Relaxed structures from a DFT study of Zr(OiPr)4 adsorbed on bare Cu(111)

They can include metastable forms and reference structures, such as a clean host or a free molecule. Learned potentials proposed many of the starting structures, and made any amorphous part.

A slab (C12Cu108H28O4Zr), relaxed in r2SCAN+rVV10 with the first 54 atoms held:
153
Lattice="13.0813 0 0 -6.5407 11.3288 0 0 0 30" pbc="T T F"
Cu 2.907 0 5
Cu 7.267 0 5
Cu 11.628 0 5
Cu 0.727 1.259 5
Cu 5.087 1.259 5
Cu 9.448 1.259 5
Cu -1.454 2.518 5
Cu 2.907 2.518 5
Cu 7.267 2.518 5
Cu 0.727 3.776 5
Cu 5.087 3.776 5
Cu 9.448 3.776 5
Cu -1.454 5.035 5
Cu 2.907 5.035 5
Cu 7.267 5.035 5
Cu -3.634 6.294 5
Cu 0.727 6.294 5
Cu 5.087 6.294 5
Cu -1.454 7.553 5
Cu 2.907 7.553 5
Cu 7.267 7.553 5
Cu -3.634 8.811 5
Cu 0.727 8.811 5
Cu 5.087 8.811 5
Cu -5.814 10.07 5
Cu -1.454 10.07 5
Cu 2.907 10.07 5
Cu 1.454 0 7.056
Cu 5.814 0 7.056
Cu 10.174 0 7.056
Cu -0.727 1.259 7.056
Cu 3.634 1.259 7.056
Cu 7.994 1.259 7.056
Cu 1.454 2.518 7.056
Cu 5.814 2.518 7.056
Cu 10.174 2.518 7.056
Cu -0.727 3.776 7.056
Cu 3.634 3.776 7.056
Cu 7.994 3.776 7.056
Cu -2.907 5.035 7.056
Cu 1.454 5.035 7.056
Cu 5.814 5.035 7.056
Cu -0.727 6.294 7.056
Cu 3.634 6.294 7.056
Cu 7.994 6.294 7.056
Cu -2.907 7.553 7.056
Cu 1.454 7.553 7.056
Cu 5.814 7.553 7.056
Cu -5.087 8.811 7.056
Cu -0.727 8.811 7.056
Cu 3.634 8.811 7.056
Cu -2.907 10.07 7.056
Cu 1.454 10.07 7.056
Cu 5.814 10.07 7.056
Cu 2.171 1.245 9.096
Cu 6.537 1.243 9.097
Cu 10.894 1.246 9.085
Cu 0.004 2.517 9.121
Cu 4.363 2.505 9.085
Cu 8.715 2.501 9.088
Cu 2.159 3.765 9.122
Cu 6.539 3.762 9.092
Cu 10.899 3.778 9.12
Cu 4.358 5.022 9.091
Cu 8.714 5.021 9.095
Cu -2.179 6.268 9.124
Cu 2.168 6.281 9.092
Cu 6.533 6.282 9.099
Cu -0.007 7.537 9.093
Cu 4.351 7.537 9.099
Cu 8.709 7.549 9.086
Cu -2.191 8.802 9.093
Cu 2.17 8.795 9.095
Cu 6.529 8.801 9.097
Cu -4.373 10.061 9.094
Cu -0.009 10.054 9.1
Cu 4.349 10.053 9.095
Cu -2.187 11.315 9.099
Cu 2.171 11.31 9.094
Cu 6.528 11.316 9.092
Cu -0.019 5.003 9.183
Cu 0.715 1.209 11.125
Cu 5.091 1.231 11.138
Cu 9.426 1.237 11.114
Cu 2.94 2.474 11.092
Cu 7.252 2.494 11.142
Cu 11.611 2.483 11.111
Cu 9.408 3.738 11.118
Cu 5.089 3.76 11.125
Cu 2.92 5.042 11.105
Cu 7.248 5.015 11.137
Cu 0.731 6.305 11.134
Cu 5.082 6.279 11.143
Cu 9.394 6.301 11.092
Cu 2.901 7.543 11.144
Cu 7.242 7.544 11.138
Cu -1.456 7.564 11.112
Cu -3.649 8.805 11.129
Cu 0.719 8.802 11.145
Cu 5.072 8.791 11.14
Cu 2.891 10.047 11.131
Cu 7.253 10.047 11.144
Cu -1.464 10.057 11.145
Cu -3.642 11.302 11.139
Cu 0.717 11.307 11.14
Cu 5.071 11.299 11.123
Cu 0.744 3.737 11.278
Cu -1.495 5.025 11.28
H 10.775 0.187 13.247
H 3.013 2.888 13.171
H -3.463 6.412 13.181
O 1.071 3.516 13.383
O -1.901 5.093 13.363
C 2.321 3.166 13.994
H 3.01 5.202 13.995
C -2.864 5.949 13.993
H 8.797 1.369 14.119
Zr -0.823 3.535 14.062
H -1.505 7.614 14.053
H 8.799 4.349 14.242
C 10.785 0.564 14.293
H 1.741 1.116 14.289
O 11.382 1.839 14.257
C 2.892 4.375 14.701
C -2.15 7.056 14.738
H 6.102 10.895 14.724
H 2.314 11.032 14.705
C 9.348 0.676 14.759
C 9.276 5.125 14.848
C 2.141 1.948 14.876
H 3.873 4.142 15.122
H 4.66 9.937 15.085
C 5.085 10.942 15.12
H -2.873 7.751 15.17
H 3.099 1.638 15.298
H 8.492 5.757 15.27
H 2.225 4.693 15.506
H -1.532 6.639 15.537
H 1.455 2.165 15.702
H 9.815 4.652 15.675
H 9.305 1.037 15.791
O -0.589 4.104 15.888
H 5.125 11.272 16.162
H 10.852 2.529 17.227
C -0.793 4.14 17.285
H -1.552 4.912 17.483
H -0.573 2.019 17.578
H 0.857 5.496 17.595
C -1.317 2.797 17.763
H 1.27 3.784 17.795
C 0.5 4.538 17.975
H -1.534 2.823 18.832
H 0.348 4.625 19.052

A slab (C12Cu108H28O4Zr), relaxed in r2SCAN+rVV10 with the first 54 atoms held:
153
Lattice="13.0813 0 0 -6.5407 11.3288 0 0 0 30" pbc="T T F"
Cu 2.907 0 5
Cu 7.267 0 5
Cu 11.628 0 5
Cu 0.727 1.259 5
Cu 5.087 1.259 5
Cu 9.448 1.259 5
Cu -1.454 2.518 5
Cu 2.907 2.518 5
Cu 7.267 2.518 5
Cu 0.727 3.776 5
Cu 5.087 3.776 5
Cu 9.448 3.776 5
Cu -1.454 5.035 5
Cu 2.907 5.035 5
Cu 7.267 5.035 5
Cu -3.634 6.294 5
Cu 0.727 6.294 5
Cu 5.087 6.294 5
Cu -1.454 7.553 5
Cu 2.907 7.553 5
Cu 7.267 7.553 5
Cu -3.634 8.811 5
Cu 0.727 8.811 5
Cu 5.087 8.811 5
Cu -5.814 10.07 5
Cu -1.454 10.07 5
Cu 2.907 10.07 5
Cu 1.454 0 7.056
Cu 5.814 0 7.056
Cu 10.174 0 7.056
Cu -0.727 1.259 7.056
Cu 3.634 1.259 7.056
Cu 7.994 1.259 7.056
Cu 1.454 2.518 7.056
Cu 5.814 2.518 7.056
Cu 10.174 2.518 7.056
Cu -0.727 3.776 7.056
Cu 3.634 3.776 7.056
Cu 7.994 3.776 7.056
Cu -2.907 5.035 7.056
Cu 1.454 5.035 7.056
Cu 5.814 5.035 7.056
Cu -0.727 6.294 7.056
Cu 3.634 6.294 7.056
Cu 7.994 6.294 7.056
Cu -2.907 7.553 7.056
Cu 1.454 7.553 7.056
Cu 5.814 7.553 7.056
Cu -5.087 8.811 7.056
Cu -0.727 8.811 7.056
Cu 3.634 8.811 7.056
Cu -2.907 10.07 7.056
Cu 1.454 10.07 7.056
Cu 5.814 10.07 7.056
Cu 2.181 1.243 9.088
Cu 6.532 1.25 9.096
Cu 10.901 1.231 9.12
Cu -0.01 2.507 9.089
Cu 4.353 2.503 9.092
Cu 8.715 2.505 9.098
Cu 2.17 3.758 9.094
Cu 6.533 3.764 9.097
Cu 10.887 3.77 9.088
Cu -0.01 5.024 9.096
Cu 4.346 5.015 9.086
Cu 8.714 5.025 9.098
Cu -2.189 6.282 9.098
Cu 2.171 6.278 9.095
Cu 6.535 6.28 9.091
Cu -0.01 7.535 9.095
Cu 4.355 7.55 9.123
Cu 8.717 7.542 9.092
Cu -2.187 8.797 9.097
Cu 2.175 8.8 9.089
Cu 6.513 8.795 9.13
Cu -4.37 10.055 9.094
Cu -0.006 10.057 9.096
Cu -2.184 11.314 9.096
Cu 2.172 11.319 9.088
Cu 6.52 11.317 9.125
Cu 4.375 10.057 9.169
Cu 5.069 1.239 11.135
Cu 9.419 1.247 11.132
Cu 0.75 1.268 11.091
Cu 2.907 2.505 11.138
Cu 7.253 2.502 11.14
Cu 11.611 2.538 11.101
Cu 5.077 3.741 11.136
Cu 0.719 3.773 11.13
Cu 9.434 3.759 11.14
Cu -1.467 5.025 11.14
Cu 2.891 5.012 11.132
Cu 7.267 5.005 11.135
Cu 5.084 6.225 11.091
Cu 0.707 6.273 11.146
Cu 9.441 6.272 11.143
Cu -1.466 7.534 11.14
Cu 2.859 7.525 11.12
Cu 7.279 7.517 11.117
Cu -3.639 8.788 11.142
Cu 0.705 8.784 11.124
Cu -1.474 10.046 11.131
Cu 7.282 10.043 11.123
Cu 2.871 10.062 11.117
Cu -3.637 11.309 11.137
Cu 0.697 11.316 11.119
Cu 11.625 0.008 11.274
Cu 5.064 8.76 11.275
H 0.342 1.593 13.142
H 5.187 6.37 13.184
H 0.536 11.063 13.183
O 11.875 0.282 13.41
O 4.783 8.372 13.37
C -0.203 1.128 13.989
C 5.066 7.115 13.999
Zr 4.095 10.155 14.022
H -1.556 2.793 14.128
H 7.18 7.494 14.066
H 0.146 8.83 14.149
H 2.982 6.632 14.22
O 2.201 10.467 14.185
H -5.318 10.854 14.15
C 0.855 10.86 14.233
H 7.889 1.597 14.576
C 6.377 7.205 14.749
H -1.06 9.995 14.715
C 0.788 0.304 14.784
C -0.868 2.239 14.772
C 3.881 6.687 14.84
C -0.002 9.726 14.758
C 7.251 0.824 15.01
H 6.217 1.174 14.973
H 1.6 0.94 15.143
H -0.121 2.936 15.155
H 6.634 6.237 15.186
H 4.058 5.7 15.274
H 6.309 7.948 15.547
H 11.653 1.827 15.616
H -6.24 11.162 15.642
H 3.709 7.397 15.654
H 0.263 9.496 15.793
O 4.522 10.036 15.903
H 7.534 0.673 16.056
H 9.941 0.757 17.146
H 3.006 9.638 17.212
C 4.035 10.025 17.234
H 4.898 8.09 17.67
C 10.556 0.114 17.778
H 11.569 0.52 17.807
C 4.901 9.102 18.075
H 5.931 9.466 18.086
H 10.147 0.132 18.79
H 4.535 9.064 19.103

A slab (C12Cu108H28O4Zr), relaxed in r2SCAN+rVV10 with the first 54 atoms held:
153
Lattice="13.0813 0 0 -6.5407 11.3288 0 0 0 30" pbc="T T F"
Cu 2.907 0 5
Cu 7.267 0 5
Cu 11.628 0 5
Cu 0.727 1.259 5
Cu 5.087 1.259 5
Cu 9.448 1.259 5
Cu -1.454 2.518 5
Cu 2.907 2.518 5
Cu 7.267 2.518 5
Cu 0.727 3.776 5
Cu 5.087 3.776 5
Cu 9.448 3.776 5
Cu -1.454 5.035 5
Cu 2.907 5.035 5
Cu 7.267 5.035 5
Cu -3.634 6.294 5
Cu 0.727 6.294 5
Cu 5.087 6.294 5
Cu -1.454 7.553 5
Cu 2.907 7.553 5
Cu 7.267 7.553 5
Cu -3.634 8.811 5
Cu 0.727 8.811 5
Cu 5.087 8.811 5
Cu -5.814 10.07 5
Cu -1.454 10.07 5
Cu 2.907 10.07 5
Cu 1.454 0 7.056
Cu 5.814 0 7.056
Cu 10.174 0 7.056
Cu -0.727 1.259 7.056
Cu 3.634 1.259 7.056
Cu 7.994 1.259 7.056
Cu 1.454 2.518 7.056
Cu 5.814 2.518 7.056
Cu 10.174 2.518 7.056
Cu -0.727 3.776 7.056
Cu 3.634 3.776 7.056
Cu 7.994 3.776 7.056
Cu -2.907 5.035 7.056
Cu 1.454 5.035 7.056
Cu 5.814 5.035 7.056
Cu -0.727 6.294 7.056
Cu 3.634 6.294 7.056
Cu 7.994 6.294 7.056
Cu -2.907 7.553 7.056
Cu 1.454 7.553 7.056
Cu 5.814 7.553 7.056
Cu -5.087 8.811 7.056
Cu -0.727 8.811 7.056
Cu 3.634 8.811 7.056
Cu -2.907 10.07 7.056
Cu 1.454 10.07 7.056
Cu 5.814 10.07 7.056
Cu 0.002 0.007 9.137
Cu 2.157 1.248 9.136
Cu 6.536 1.245 9.098
Cu 10.883 1.232 9.073
Cu 0.001 2.492 9.098
Cu 4.357 2.503 9.095
Cu 8.716 2.504 9.094
Cu -2.184 3.786 9.106
Cu 2.181 3.767 9.086
Cu 6.535 3.764 9.097
Cu -0.024 5.027 9.109
Cu 4.362 5.023 9.098
Cu 8.711 5.024 9.097
Cu -2.179 6.263 9.141
Cu 2.178 6.279 9.092
Cu 6.534 6.283 9.101
Cu -0.01 7.541 9.097
Cu 4.354 7.537 9.1
Cu 8.714 7.54 9.096
Cu -2.191 8.8 9.095
Cu 2.173 8.794 9.096
Cu 6.532 8.799 9.095
Cu -4.37 10.057 9.095
Cu -0.011 10.055 9.096
Cu 4.355 10.052 9.096
Cu -2.188 11.317 9.094
Cu 2.167 11.306 9.096
Cu 5.079 1.237 11.138
Cu 9.419 1.23 11.118
Cu 2.928 2.517 11.125
Cu 7.247 2.497 11.136
Cu 11.586 2.476 11.052
Cu 0.74 3.767 11.08
Cu 5.086 3.762 11.145
Cu 9.417 3.755 11.128
Cu 2.908 5.023 11.134
Cu 7.254 5.016 11.142
Cu 0.743 6.297 11.114
Cu 5.08 6.276 11.144
Cu 9.422 6.275 11.133
Cu -1.465 7.549 11.124
Cu 2.906 7.537 11.143
Cu 7.254 7.533 11.145
Cu -3.646 8.787 11.137
Cu 0.718 8.798 11.138
Cu 5.077 8.79 11.142
Cu 2.892 10.04 11.137
Cu 7.256 10.038 11.126
Cu -1.464 10.052 11.146
Cu -3.634 11.295 11.12
Cu 0.707 11.304 11.137
Cu 5.056 11.296 11.131
Cu 0.694 1.271 11.282
Cu -1.449 4.979 11.284
H 9.18 1.224 13.226
H 2.166 0.086 13.343
O 0.793 1.603 13.332
O -1.061 4.879 13.339
H -1.574 6.86 13.342
H 0.818 6.696 13.848
Zr -0.687 2.928 13.892
H 3.302 2.153 14.009
C 1.675 0.749 14.081
C -1.238 6.104 14.076
O 10.771 1.986 14.232
C 9.523 1.338 14.28
H 3.87 10.707 14.291
H 8.435 3.179 14.506
H 6.671 10.628 14.457
H 9.817 5.615 14.609
C 0.088 6.554 14.651
C 2.748 1.577 14.756
H 2.183 10.744 14.82
C 3.135 11.278 14.864
H 7.526 1.736 14.974
C 8.511 2.207 14.998
C -5.674 11.206 15.022
C -2.34 5.927 15.101
H -0.027 7.506 15.174
H 3.455 0.928 15.278
H 0.476 5.81 15.348
H 2.307 2.273 15.473
H -2.527 6.866 15.626
H -5.023 10.509 15.552
O -0.041 3.242 15.682
H 0.339 0.488 15.76
H -2.06 5.168 15.838
H 10.002 0.001 15.906
H 8.806 2.358 16.039
H 11.462 1.654 17.085
C 0.041 3.034 17.079
H 0.793 2.248 17.246
H 1.467 4.634 17.341
H 11.022 3.323 17.466
C -1.297 2.554 17.612
H -0.217 5.105 17.626
C 0.515 4.306 17.76
H -1.229 2.331 18.678
H 0.648 4.136 18.83

The free adsorbate (C12H28O4Zr), relaxed in r2SCAN+rVV10:
45
C12H28O4Zr
Zr 0.072 0.261 -0.492
C -2.671 -2.484 -1.436
C -1.287 -2.75 -0.865
C -1.349 -3.416 0.5
O -0.576 -1.542 -0.766
H -3.233 -1.834 -0.76
H -3.226 -3.415 -1.565
H -2.593 -1.988 -2.404
H -0.737 -3.405 -1.555
H -1.864 -4.377 0.442
H -0.343 -3.584 0.888
H -1.887 -2.775 1.203
C -1.904 3.705 -0.752
C -2.1 2.487 -1.641
C -3.474 1.862 -1.46
O -1.107 1.534 -1.362
H -0.91 4.127 -0.899
H -2.645 4.475 -0.976
H -2.007 3.418 0.297
H -1.984 2.791 -2.691
H -4.264 2.568 -1.725
H -3.574 0.976 -2.089
H -3.611 1.563 -0.418
C 4.114 0.992 -0.632
C 3.209 0.209 -1.57
C 3.523 -1.278 -1.556
O 1.867 0.415 -1.208
H 3.998 0.623 0.39
H 5.161 0.886 -0.922
H 3.854 2.051 -0.647
H 3.342 0.592 -2.592
H 3.404 -1.673 -0.544
H 2.842 -1.817 -2.217
H 4.547 -1.466 -1.883
C 1.871 0.673 3.022
C 0.369 0.63 2.79
C -0.278 -0.579 3.444
O 0.105 0.615 1.41
H 2.309 1.536 2.519
H 2.334 -0.232 2.62
H 2.101 0.736 4.087
H -0.081 1.543 3.205
H 0.154 -1.497 3.038
H -0.12 -0.57 4.525
H -1.35 -0.589 3.249

A slab (C12Cu108H28O4Zr), relaxed in rev-vdW-DF2 with the first 54 atoms held:
153
Lattice="13.2553 0 0 -6.6277 11.4794 0 0 0 30.399" pbc="T T F"
Cu 2.946 0 5.066
Cu 7.364 0 5.066
Cu 11.783 0 5.066
Cu 0.737 1.276 5.066
Cu 5.155 1.276 5.066
Cu 9.574 1.276 5.066
Cu -1.473 2.551 5.066
Cu 2.946 2.551 5.066
Cu 7.364 2.551 5.066
Cu 0.737 3.826 5.066
Cu 5.155 3.826 5.066
Cu 9.574 3.826 5.066
Cu -1.473 5.102 5.066
Cu 2.946 5.102 5.066
Cu 7.364 5.102 5.066
Cu -3.682 6.378 5.066
Cu 0.737 6.378 5.066
Cu 5.155 6.378 5.066
Cu -1.473 7.654 5.066
Cu 2.946 7.654 5.066
Cu 7.364 7.654 5.066
Cu -3.682 8.928 5.066
Cu 0.737 8.928 5.066
Cu 5.155 8.928 5.066
Cu -5.891 10.204 5.066
Cu -1.473 10.204 5.066
Cu 2.946 10.204 5.066
Cu 1.473 0 7.15
Cu 5.891 0 7.15
Cu 10.309 0 7.15
Cu -0.737 1.276 7.15
Cu 3.682 1.276 7.15
Cu 8.1 1.276 7.15
Cu 1.473 2.551 7.15
Cu 5.891 2.551 7.15
Cu 10.309 2.551 7.15
Cu -0.737 3.826 7.15
Cu 3.682 3.826 7.15
Cu 8.1 3.826 7.15
Cu -2.946 5.102 7.15
Cu 1.473 5.102 7.15
Cu 5.891 5.102 7.15
Cu -0.737 6.378 7.15
Cu 3.682 6.378 7.15
Cu 8.1 6.378 7.15
Cu -2.946 7.654 7.15
Cu 1.473 7.654 7.15
Cu 5.891 7.654 7.15
Cu -5.155 8.928 7.15
Cu -0.737 8.928 7.15
Cu 3.682 8.928 7.15
Cu -2.946 10.204 7.15
Cu 1.473 10.204 7.15
Cu 5.891 10.204 7.15
Cu 2.197 1.258 9.211
Cu 6.621 1.257 9.217
Cu 11.038 1.262 9.206
Cu -0.001 2.547 9.244
Cu 4.419 2.536 9.203
Cu 8.829 2.531 9.21
Cu 2.181 3.812 9.242
Cu 6.623 3.808 9.214
Cu 11.043 3.826 9.246
Cu 4.412 5.084 9.211
Cu 8.826 5.083 9.211
Cu -2.21 6.348 9.238
Cu 2.196 6.361 9.212
Cu 6.617 6.361 9.218
Cu -0.006 7.633 9.21
Cu 4.407 7.634 9.22
Cu 8.822 7.646 9.202
Cu -2.223 8.917 9.208
Cu 2.198 8.908 9.215
Cu 6.613 8.914 9.217
Cu -4.434 10.191 9.213
Cu -0.011 10.184 9.218
Cu 4.405 10.183 9.214
Cu -2.219 11.464 9.218
Cu 2.197 11.457 9.213
Cu 6.614 11.462 9.207
Cu -0.021 5.066 9.302
Cu 2.971 2.502 11.233
Cu 9.516 6.377 11.231
Cu -1.477 7.662 11.245
Cu 0.719 1.218 11.266
Cu 5.154 1.243 11.288
Cu 9.551 1.242 11.263
Cu 7.346 2.522 11.293
Cu 11.757 2.518 11.274
Cu 5.151 3.803 11.278
Cu 9.532 3.79 11.273
Cu 2.949 5.096 11.258
Cu 7.342 5.076 11.29
Cu 0.738 6.379 11.285
Cu 5.144 6.355 11.293
Cu 2.936 7.635 11.295
Cu 7.334 7.636 11.289
Cu -3.702 8.914 11.275
Cu 0.726 8.912 11.294
Cu 5.136 8.904 11.292
Cu -1.488 10.186 11.293
Cu 2.93 10.175 11.283
Cu 7.347 10.173 11.294
Cu -3.695 11.446 11.286
Cu 5.141 11.445 11.265
Cu 0.722 11.451 11.289
Cu 0.74 3.781 11.436
Cu -1.518 5.095 11.431
H 2.882 2.707 13.348
H -3.247 6.782 13.366
H 10.198 0.635 13.468
O 0.987 3.47 13.604
O -1.834 5.303 13.595
H 3.064 5.039 14.143
C 2.23 3.045 14.191
C -2.712 6.272 14.202
Zr -0.899 3.666 14.298
H -1.17 7.789 14.252
O 11.267 2.083 14.426
H 1.512 1.032 14.538
C 10.42 0.954 14.517
H 8.945 4.836 14.466
H 8.623 2.155 14.626
H 5.455 11.056 14.672
C 2.908 4.223 14.867
C -1.888 7.315 14.939
C 1.999 1.846 15.098
C 9.504 5.573 15.064
H 8.416 0.476 15.18
C 9.104 1.335 15.179
H 3.897 10.387 15.219
C 4.523 11.292 15.208
H 3.892 3.924 15.262
H -2.543 8.1 15.348
H 2.957 1.469 15.485
H 8.784 6.305 15.463
H 2.291 4.601 15.696
H -1.329 6.851 15.766
H 9.978 5.058 15.916
H 1.364 2.121 15.957
O -0.628 4.171 16.141
H 11.397 0.084 16.247
H 9.27 1.655 16.22
C -0.785 4.272 17.547
H 10.959 2.717 17.617
H -1.516 5.083 17.738
H 0.929 5.587 17.741
H -0.636 2.142 17.918
H 1.291 3.863 18.023
C -1.343 2.966 18.101
C 0.546 4.657 18.182
H -1.512 3.046 19.185
H 0.426 4.808 19.265

A slab (C12Cu108H28O4Zr), relaxed in vdW-DF2 with the first 54 atoms held:
153
Lattice="13.7917 0 0 -6.8958 11.9439 0 0 0 31.629" pbc="T T F"
Cu 3.065 0 5.271
Cu 7.662 0 5.271
Cu 12.259 0 5.271
Cu 0.766 1.327 5.271
Cu 5.363 1.327 5.271
Cu 9.961 1.327 5.271
Cu -1.533 2.655 5.271
Cu 3.065 2.655 5.271
Cu 7.662 2.655 5.271
Cu 0.767 3.981 5.271
Cu 5.363 3.981 5.271
Cu 9.961 3.981 5.271
Cu -1.533 5.308 5.271
Cu 3.065 5.308 5.271
Cu 7.662 5.308 5.271
Cu -3.831 6.636 5.271
Cu 0.766 6.636 5.271
Cu 5.363 6.636 5.271
Cu -1.533 7.963 5.271
Cu 3.065 7.963 5.271
Cu 7.662 7.963 5.271
Cu -3.831 9.289 5.271
Cu 0.767 9.289 5.271
Cu 5.363 9.289 5.271
Cu -6.13 10.617 5.271
Cu -1.533 10.617 5.271
Cu 3.065 10.617 5.271
Cu 1.533 0 7.439
Cu 6.13 0 7.439
Cu 10.726 0 7.439
Cu -0.766 1.327 7.439
Cu 3.831 1.327 7.439
Cu 8.428 1.327 7.439
Cu 1.533 2.655 7.439
Cu 6.13 2.655 7.439
Cu 10.726 2.655 7.439
Cu -0.766 3.981 7.439
Cu 3.831 3.981 7.439
Cu 8.428 3.981 7.439
Cu -3.065 5.308 7.439
Cu 1.533 5.308 7.439
Cu 6.13 5.308 7.439
Cu -0.767 6.636 7.439
Cu 3.831 6.636 7.439
Cu 8.428 6.636 7.439
Cu -3.065 7.963 7.439
Cu 1.533 7.963 7.439
Cu 6.13 7.963 7.439
Cu -5.363 9.289 7.439
Cu -0.767 9.289 7.439
Cu 3.831 9.289 7.439
Cu -3.065 10.617 7.439
Cu 1.533 10.617 7.439
Cu 6.13 10.617 7.439
Cu 2.283 1.297 9.581
Cu 6.882 1.298 9.589
Cu 11.476 1.302 9.58
Cu -0.013 2.63 9.591
Cu 4.589 2.627 9.579
Cu 9.178 2.624 9.577
Cu 2.278 3.957 9.588
Cu 6.884 3.953 9.585
Cu 11.486 3.97 9.623
Cu -0.033 5.277 9.637
Cu 4.587 5.282 9.582
Cu 9.177 5.279 9.579
Cu -2.303 6.59 9.619
Cu 2.279 6.61 9.581
Cu 6.88 6.61 9.589
Cu -0.013 7.935 9.582
Cu 4.58 7.933 9.59
Cu 9.176 7.944 9.576
Cu -2.317 9.264 9.581
Cu 2.281 9.259 9.587
Cu 6.877 9.264 9.589
Cu -4.616 10.593 9.587
Cu -0.018 10.587 9.591
Cu 4.578 10.585 9.585
Cu -2.314 11.916 9.59
Cu 2.279 11.911 9.585
Cu 6.878 11.914 9.583
Cu 0.747 1.273 11.736
Cu 9.926 1.285 11.727
Cu 3.065 2.602 11.706
Cu 12.24 2.595 11.732
Cu 5.348 3.943 11.74
Cu 9.912 3.927 11.723
Cu 3.052 5.283 11.716
Cu 0.756 6.609 11.745
Cu 9.906 6.612 11.695
Cu -1.546 7.946 11.718
Cu -3.857 9.257 11.743
Cu 3.036 10.573 11.746
Cu 5.336 11.89 11.728
Cu 5.346 1.282 11.751
Cu 7.632 2.61 11.756
Cu 0.755 3.926 11.768
Cu 7.632 5.267 11.751
Cu 5.342 6.595 11.755
Cu 3.045 7.926 11.756
Cu 7.629 7.929 11.752
Cu 5.337 9.247 11.753
Cu 0.745 9.253 11.757
Cu -1.558 10.581 11.755
Cu 7.638 10.575 11.757
Cu -3.855 11.901 11.755
Cu 0.742 11.901 11.755
Cu -1.554 5.257 11.919
H -3.304 6.609 13.99
H 3.052 3.2 14.065
H 11.745 0.281 14.18
O -1.78 5.261 14.329
O 1.189 3.752 14.718
C -2.799 6.171 14.863
C 2.554 3.395 15.027
H -1.4 7.821 15.018
H 9.674 1.305 15.097
O 12.239 2.019 15.142
H 9.514 4.591 15.068
H 3.19 5.468 15.068
C 11.745 0.669 15.21
H 2.084 1.295 15.322
Zr -0.714 3.784 15.278
C -2.127 7.303 15.648
H 6.81 11.782 15.633
C 10.303 0.677 15.732
C 3.254 4.581 15.703
C 9.943 5.395 15.672
H 2.995 11.608 15.729
C 2.594 2.102 15.855
H 4.311 4.354 15.871
H 3.629 1.795 16.031
H 9.131 6.063 15.974
H -2.876 8.031 15.976
H 5.464 10.712 16.061
C 5.801 11.753 16.052
H -1.612 6.912 16.53
H 10.382 4.962 16.577
H 2.785 4.804 16.666
H 10.27 1.066 16.755
H 2.106 2.248 16.824
H 12.733 0.174 17.082
O -0.741 4.272 17.171
H 11.139 3.106 18.63
C -0.821 4.279 18.607
H -1.173 2.145 18.798
H 1.167 5.131 18.808
H 1.121 3.361 18.924
H -1.329 5.211 18.89
C -1.659 3.083 19.083
C 0.598 4.283 19.194
H -1.772 3.101 20.169
H 0.563 4.355 20.284

The free adsorbate (C12H28O4Zr), relaxed in rev-vdW-DF2:
45
C12H28O4Zr
Zr 0.431 0.199 -0.404
C -1.817 3.565 -0.762
C -1.377 2.602 -1.86
C -2.561 1.909 -2.527
O -0.502 1.635 -1.323
H -2.381 3.021 0.012
H -2.46 4.358 -1.171
H -0.943 4.032 -0.288
H -0.818 3.171 -2.63
H -3.233 2.643 -2.997
H -2.212 1.21 -3.3
H -3.135 1.34 -1.779
C 3.84 -1.598 -1.57
C 3.657 -0.133 -1.188
C 4.45 0.241 0.06
O 2.289 0.138 -0.982
H 3.244 -1.84 -2.461
H 4.896 -1.82 -1.786
H 3.509 -2.247 -0.744
H 4.002 0.5 -2.03
H 5.527 0.083 -0.096
H 4.286 1.297 0.317
H 4.126 -0.377 0.912
C -0.917 -3.604 0.241
C -1.203 -2.668 -0.929
C -2.682 -2.307 -1.031
O -0.437 -1.491 -0.793
H -1.218 -3.128 1.187
H -1.472 -4.548 0.133
H 0.156 -3.835 0.294
H -0.892 -3.166 -1.868
H -3.014 -1.817 -0.103
H -2.852 -1.616 -1.868
H -3.296 -3.206 -1.189
C -0.602 -0.569 3.438
C 0.092 0.673 2.887
C -0.732 1.938 3.105
O 0.347 0.502 1.511
H 0.006 -1.465 3.248
H -1.579 -0.702 2.947
H -0.765 -0.48 4.522
H 1.068 0.791 3.398
H -1.71 1.841 2.608
H -0.901 2.116 4.177
H -0.215 2.811 2.683

The free adsorbate (C12H28O4Zr), relaxed in vdW-DF2:
45
C12H28O4Zr
Zr 0.5 0.24 -0.415
C -1.751 3.671 -0.754
C -1.415 2.637 -1.84
C -2.659 1.884 -2.338
O -0.457 1.702 -1.332
H -2.216 3.178 0.105
H -2.443 4.425 -1.139
H -0.844 4.174 -0.414
H -0.948 3.153 -2.69
H -3.382 2.577 -2.778
H -2.381 1.147 -3.094
H -3.141 1.361 -1.507
C 3.839 -1.693 -1.507
C 3.754 -0.183 -1.228
C 4.619 0.242 -0.031
O 2.391 0.188 -0.991
H 3.199 -1.961 -2.349
H 4.865 -1.986 -1.742
H 3.509 -2.257 -0.63
H 4.089 0.362 -2.12
H 5.672 0.011 -0.213
H 4.524 1.315 0.144
H 4.298 -0.285 0.871
C -0.872 -3.595 0.222
C -1.17 -2.656 -0.958
C -2.655 -2.271 -1.043
O -0.374 -1.471 -0.838
H -1.152 -3.117 1.164
H -1.433 -4.528 0.125
H 0.193 -3.833 0.257
H -0.876 -3.153 -1.892
H -2.968 -1.773 -0.121
H -2.824 -1.588 -1.879
H -3.278 -3.157 -1.188
C -0.658 -0.603 3.416
C 0.001 0.687 2.901
C -0.923 1.908 3.027
O 0.387 0.515 1.532
H 0.019 -1.451 3.296
H -1.573 -0.809 2.853
H -0.915 -0.511 4.474
H 0.917 0.873 3.477
H -1.845 1.743 2.462
H -1.185 2.09 4.072
H -0.432 2.799 2.631
